Relaxed structures from a DFT study of the gas-phase reaction MoO2Br2 + SiF(OSiH3)3 → MoO(OSi(OSiH3)3)Br2F; second reactant: a molecular model of a fluoride, surface modeled: silica

They can include metastable forms and fragments. Learned potentials proposed many of the starting structures.

A free molecule (2 Br, 1 F, 9 H, 1 Mo, 5 O and 4 Si atoms, singlet), relaxed in ωB97X-D3(BJ):
22
pbc="F F F"
Mo 0.773 -0.878 2.141
Br 1.21 1.206 3.348
Br -1.606 -0.528 2.684
F 2.436 -0.567 1.351
O 1.114 -2.047 3.228
O 0.246 -1.762 0.598
Si -0.114 -0.677 -0.607
O 0.183 0.688 0.25
Si -0.167 2.317 0.263
H -1.113 2.598 1.362
H 1.099 3.062 0.425
H -0.787 2.629 -1.049
O -1.628 -0.791 -1.095
Si -3.177 -0.377 -0.691
H -3.765 -1.421 0.176
H -3.939 -0.272 -1.957
H -3.164 0.935 0.001
O 0.891 -0.85 -1.838
Si 2.531 -0.823 -2.084
H 3.071 0.474 -1.611
H 3.159 -1.947 -1.352
H 2.748 -0.969 -3.541

The reactants' complex (2 Br, 1 F, 9 H, 1 Mo, 5 O and 4 Si atoms, singlet), relaxed in ωB97X-D3(BJ):
22
pbc="F F F"
Mo -1.266 -0.894 2.56
Br -2.862 0.554 1.465
Br 0.436 -0.131 4.097
O -2.271 -1.675 3.614
O -0.727 -2.096 1.545
F 1.846 -1.441 0.33
Si 0.86 -0.342 -0.232
O 1.712 0.75 -1.059
Si 1.658 1.387 -2.584
H 0.324 1.991 -2.822
H 2.71 2.425 -2.662
H 1.911 0.319 -3.581
O 0.209 0.46 1.05
Si 0.395 2.11 1.323
H -0.454 2.464 2.475
H 1.819 2.388 1.61
H -0.048 2.838 0.113
O -0.265 -0.984 -1.168
Si -1.277 -2.263 -1.44
H -0.609 -3.528 -1.061
H -2.532 -2.073 -0.678
H -1.571 -2.259 -2.893
